Relaxed structures: P63/mmc GaSe(0001) on Pna21 ZnSiN2(100)

8 cells of GaSe(0001) on 3 of ZnSiN2(100), with [1-100] along [010]; the film is strained by +0.2% and −4.0% in the plane and +1.2% along its normal. The learned potential PET-MAD placed the film on the substrate, for up to three pairs of terminations. DFT then relaxed up to 6 Å on each side of the interface, with the rest of the substrate held and the rest of the film rigid, and the same atoms of each slab alone.

The interface (48 Ga, 84 N, 48 Se, 42 Si and 42 Zn atoms), relaxed in r2SCAN+rVV10:
264
Lattice="0 6.2443 0 -15.0559 0 0 0 0 53.76" pbc="T T F"
N -14.567 5.348 6.604
N -9.549 5.348 6.604
N -4.53 5.348 6.604
Zn -12.704 5.465 6.84
Zn -7.686 5.465 6.84
Zn -2.667 5.465 6.84
N -14.285 2.506 6.914
N -9.266 2.506 6.914
N -4.248 2.506 6.914
Si -12.671 2.41 7.164
Si -7.652 2.41 7.164
Si -2.633 2.41 7.164
Zn -10.039 0.754 7.432
Zn -5.02 0.754 7.432
Zn -0.002 0.754 7.432
N -11.76 3.793 7.382
N -6.741 3.793 7.382
N -1.723 3.793 7.382
Si -15.019 3.984 7.457
Si -10 3.984 7.457
Si -4.982 3.984 7.457
N -12.039 0.945 7.724
N -7.021 0.945 7.724
N -2.002 0.945 7.724
N -14.594 4.049 9.208
N -9.576 4.049 9.208
N -4.557 4.049 9.208
Si -12.56 0.767 9.425
Si -7.542 0.767 9.425
Si -2.523 0.767 9.425
Zn -12.567 3.928 9.408
Zn -7.548 3.928 9.408
Zn -2.53 3.928 9.408
N -14.28 0.621 9.489
N -9.261 0.621 9.489
N -4.242 0.621 9.489
Si -15.04 5.458 10.135
Si -10.021 5.458 10.135
Si -5.003 5.458 10.135
N -11.767 5.623 10.062
N -6.748 5.623 10.062
N -1.73 5.623 10.062
Zn -15.044 2.342 10.187
Zn -10.026 2.342 10.187
Zn -5.007 2.342 10.187
N -12.063 2.179 10.323
N -7.044 2.179 10.323
N -2.026 2.179 10.323
N -14.58 5.296 11.817
N -9.561 5.296 11.817
N -4.543 5.296 11.817
Zn -12.546 5.467 11.944
Zn -7.528 5.467 11.944
Zn -2.509 5.467 11.944
Si -12.55 2.341 12.001
Si -7.531 2.341 12.001
Si -2.513 2.341 12.001
N -14.285 2.505 12.089
N -9.267 2.505 12.089
N -4.248 2.505 12.089
N -11.776 3.739 12.672
N -6.757 3.739 12.672
N -1.739 3.739 12.672
Zn -10.037 0.777 12.817
Zn -5.018 0.777 12.817
Zn 0 0.777 12.817
Si -10.041 3.903 12.76
Si -5.022 3.903 12.76
Si -0.003 3.903 12.76
N -12.071 0.948 12.944
N -7.052 0.948 12.944
N -2.033 0.948 12.944
N -14.58 4.071 14.432
N -9.561 4.071 14.432
N -4.543 4.071 14.432
Si -12.55 0.781 14.615
Si -7.531 0.781 14.615
Si -2.513 0.781 14.615
Zn -12.546 3.899 14.559
Zn -7.528 3.899 14.559
Zn -2.509 3.899 14.559
N -14.285 0.617 14.704
N -9.267 0.617 14.704
N -4.248 0.617 14.704
N -11.776 5.627 15.286
N -6.757 5.627 15.286
N -1.739 5.627 15.286
Zn -10.037 2.345 15.431
Zn -5.018 2.345 15.431
Zn 0 2.345 15.431
Si -10.041 5.463 15.375
Si -5.022 5.463 15.375
Si -0.003 5.463 15.375
N -12.071 2.174 15.558
N -7.052 2.174 15.558
N -2.033 2.174 15.558
N -14.58 5.296 17.046
N -9.561 5.296 17.046
N -4.543 5.296 17.046
Si -12.55 2.341 17.23
Si -7.531 2.341 17.23
Si -2.513 2.341 17.23
Zn -12.546 5.467 17.173
Zn -7.528 5.467 17.173
Zn -2.509 5.467 17.173
N -14.285 2.505 17.318
N -9.267 2.505 17.318
N -4.248 2.505 17.318
N -11.776 3.739 17.901
N -6.757 3.739 17.901
N -1.739 3.739 17.901
Zn -10.037 0.777 18.046
Zn -5.018 0.777 18.046
Zn 0 0.777 18.046
Si -10.041 3.903 17.989
Si -5.022 3.903 17.989
Si -0.003 3.903 17.989
N -12.071 0.948 18.173
N -7.052 0.948 18.173
N -2.033 0.948 18.173
N -14.575 4.069 19.667
N -9.557 4.066 19.668
N -4.539 4.066 19.667
Zn -12.539 3.906 19.806
Zn -7.521 3.905 19.807
Zn -2.504 3.907 19.805
N -14.279 0.623 19.932
N -9.261 0.623 19.931
N -4.243 0.622 19.931
Si -12.536 0.785 19.854
Si -7.518 0.783 19.856
Si -2.5 0.785 19.855
N -11.771 5.625 20.503
N -6.751 5.624 20.505
N -1.734 5.626 20.506
Zn -10.06 2.317 20.598
Zn -5.046 2.317 20.596
Zn -0.025 2.32 20.589
Si -10.052 5.476 20.573
Si -5.032 5.476 20.574
Si -0.015 5.477 20.575
N -12.083 2.194 20.774
N -7.073 2.193 20.78
N -2.052 2.196 20.776
N -14.554 5.296 22.277
N -9.531 5.294 22.266
N -4.51 5.292 22.269
Si -12.505 2.263 22.52
Si -7.489 2.257 22.53
Si -2.474 2.263 22.524
Zn -12.544 5.486 22.543
N -4.229 2.449 22.6
N -14.261 2.455 22.581
N -9.243 2.453 22.626
Zn -7.525 5.476 22.551
Zn -2.502 5.482 22.55
Si -10.152 3.837 22.86
Si -5.131 3.834 22.858
Si -0.113 3.83 22.858
N -11.773 3.739 23.067
N -6.749 3.73 23.076
N -1.734 3.731 23.078
Zn -10.165 0.761 23.213
Zn -5.148 0.759 23.205
Zn -0.134 0.782 23.183
N -12.053 0.897 23.374
N -7.033 0.886 23.376
N -2.017 0.897 23.376
Se -14.844 2.424 26.12
Se -11.064 2.429 26.145
Se -7.328 2.435 26.131
Se -3.562 2.432 26.113
Se -12.992 5.529 26.112
Se -1.658 5.527 26.145
Se -9.22 5.565 26.076
Se -5.408 5.556 26.104
Ga -12.958 1.399 27.293
Ga -9.192 1.429 27.329
Ga -5.44 1.436 27.31
Ga -1.681 1.405 27.292
Ga -14.844 4.533 27.346
Ga -11.091 4.545 27.306
Ga -7.323 4.542 27.285
Ga -3.546 4.53 27.325
Ga -12.966 1.42 29.731
Ga -9.2 1.413 29.749
Ga -5.436 1.418 29.74
Ga -1.673 1.424 29.73
Ga -3.556 4.544 29.747
Ga -11.083 4.55 29.738
Ga -7.32 4.557 29.73
Ga -14.845 4.538 29.756
Se -14.847 2.432 30.93
Se -11.083 2.432 30.93
Se -7.319 2.432 30.93
Se -3.555 2.432 30.93
Se -12.965 5.554 30.93
Se -9.201 5.554 30.93
Se -5.437 5.554 30.93
Se -1.673 5.554 30.93
Se -12.964 1.43 34.226
Se -9.2 1.43 34.226
Se -5.436 1.43 34.226
Se -1.672 1.43 34.226
Se -14.846 4.553 34.226
Se -11.082 4.553 34.226
Se -7.318 4.553 34.226
Se -3.554 4.553 34.226
Ga -14.846 2.442 35.416
Ga -11.082 2.442 35.416
Ga -7.318 2.442 35.416
Ga -3.554 2.442 35.416
Ga -12.964 5.564 35.416
Ga -9.2 5.564 35.416
Ga -5.436 5.564 35.416
Ga -1.672 5.564 35.416
Ga -14.845 2.444 37.848
Ga -11.081 2.444 37.848
Ga -7.317 2.444 37.848
Ga -3.553 2.444 37.848
Ga -12.963 5.566 37.848
Ga -9.199 5.566 37.848
Ga -5.435 5.566 37.848
Ga -1.671 5.566 37.848
Se -12.963 1.432 39.041
Se -9.199 1.432 39.041
Se -5.435 1.432 39.041
Se -1.671 1.432 39.041
Se -14.845 4.554 39.041
Se -11.081 4.554 39.041
Se -7.317 4.554 39.041
Se -3.553 4.554 39.041
Se -14.844 2.433 42.337
Se -11.08 2.433 42.337
Se -7.316 2.433 42.337
Se -3.552 2.433 42.337
Se -12.962 5.555 42.337
Se -9.198 5.555 42.337
Se -5.434 5.555 42.337
Se -1.67 5.555 42.337
Ga -12.961 1.422 43.527
Ga -9.197 1.422 43.527
Ga -5.433 1.422 43.527
Ga -1.669 1.422 43.527
Ga -14.843 4.544 43.527
Ga -11.079 4.544 43.527
Ga -7.315 4.544 43.527
Ga -3.551 4.544 43.527
Ga -12.964 1.424 45.963
Ga -9.2 1.424 45.963
Ga -5.436 1.424 45.963
Ga -1.672 1.424 45.963
Ga -14.846 4.546 45.963
Ga -11.082 4.546 45.963
Ga -7.319 4.546 45.963
Ga -3.554 4.546 45.963
Se -14.845 2.436 47.156
Se -11.081 2.436 47.156
Se -7.317 2.436 47.156
Se -3.553 2.436 47.156
Se -12.963 5.558 47.156
Se -9.199 5.558 47.156
Se -5.435 5.558 47.156
Se -1.671 5.558 47.156

The strained slab of P63/mmc GaSe(0001) alone (48 Ga and 48 Se atoms), relaxed in r2SCAN+rVV10:
96
Lattice="0 6.2443 0 -15.0559 0 0 0 0 34.56" pbc="T T F"
Se -14.847 2.438 6.758
Se -11.081 2.437 6.758
Se -7.319 2.436 6.757
Se -3.556 2.437 6.758
Se -12.966 5.56 6.757
Se -9.201 5.558 6.758
Se -5.438 5.559 6.758
Se -1.675 5.56 6.758
Ga -12.966 1.426 7.95
Ga -9.202 1.424 7.951
Ga -5.439 1.425 7.951
Ga -1.675 1.426 7.951
Ga -14.85 4.549 7.951
Ga -11.085 4.548 7.951
Ga -7.32 4.546 7.951
Ga -3.557 4.547 7.951
Ga -12.964 1.424 10.386
Ga -9.2 1.423 10.386
Ga -5.436 1.423 10.387
Ga -1.672 1.423 10.386
Ga -14.846 4.546 10.386
Ga -11.082 4.546 10.386
Ga -7.318 4.546 10.386
Ga -3.554 4.546 10.386
Se -14.846 2.435 11.577
Se -11.082 2.435 11.577
Se -7.319 2.435 11.577
Se -3.554 2.435 11.577
Se -12.964 5.557 11.577
Se -9.2 5.557 11.577
Se -5.436 5.557 11.577
Se -1.673 5.557 11.577
Se -12.964 1.434 14.873
Se -9.2 1.434 14.873
Se -5.436 1.434 14.873
Se -1.672 1.434 14.873
Se -14.846 4.556 14.873
Se -11.082 4.556 14.873
Se -7.318 4.556 14.873
Se -3.554 4.556 14.873
Ga -14.845 2.446 16.064
Ga -11.081 2.446 16.064
Ga -7.317 2.446 16.064
Ga -3.553 2.446 16.064
Ga -12.963 5.568 16.064
Ga -9.199 5.568 16.064
Ga -5.435 5.568 16.064
Ga -1.671 5.568 16.064
Ga -14.845 2.448 18.496
Ga -11.081 2.448 18.496
Ga -7.317 2.448 18.496
Ga -3.553 2.448 18.496
Ga -12.963 5.57 18.496
Ga -9.199 5.57 18.496
Ga -5.435 5.57 18.496
Ga -1.671 5.57 18.496
Se -12.963 1.435 19.688
Se -9.199 1.435 19.688
Se -5.435 1.435 19.688
Se -1.671 1.435 19.688
Se -14.845 4.557 19.688
Se -11.081 4.557 19.688
Se -7.317 4.557 19.688
Se -3.553 4.557 19.688
Se -14.844 2.436 22.984
Se -11.08 2.436 22.984
Se -7.316 2.436 22.984
Se -3.552 2.436 22.984
Se -12.962 5.559 22.984
Se -9.198 5.559 22.984
Se -5.434 5.559 22.984
Se -1.67 5.559 22.984
Ga -12.961 1.425 24.174
Ga -9.197 1.425 24.174
Ga -5.433 1.425 24.174
Ga -1.669 1.425 24.174
Ga -14.843 4.548 24.174
Ga -11.079 4.548 24.174
Ga -7.315 4.548 24.174
Ga -3.551 4.548 24.174
Ga -12.964 1.427 26.61
Ga -9.2 1.427 26.61
Ga -5.436 1.427 26.61
Ga -1.672 1.427 26.61
Ga -14.846 4.549 26.61
Ga -11.082 4.549 26.61
Ga -7.318 4.549 26.61
Ga -3.554 4.549 26.61
Se -14.845 2.439 27.803
Se -11.081 2.439 27.803
Se -7.317 2.439 27.803
Se -3.553 2.439 27.803
Se -12.963 5.561 27.803
Se -9.199 5.561 27.803
Se -5.435 5.561 27.803
Se -1.671 5.561 27.803
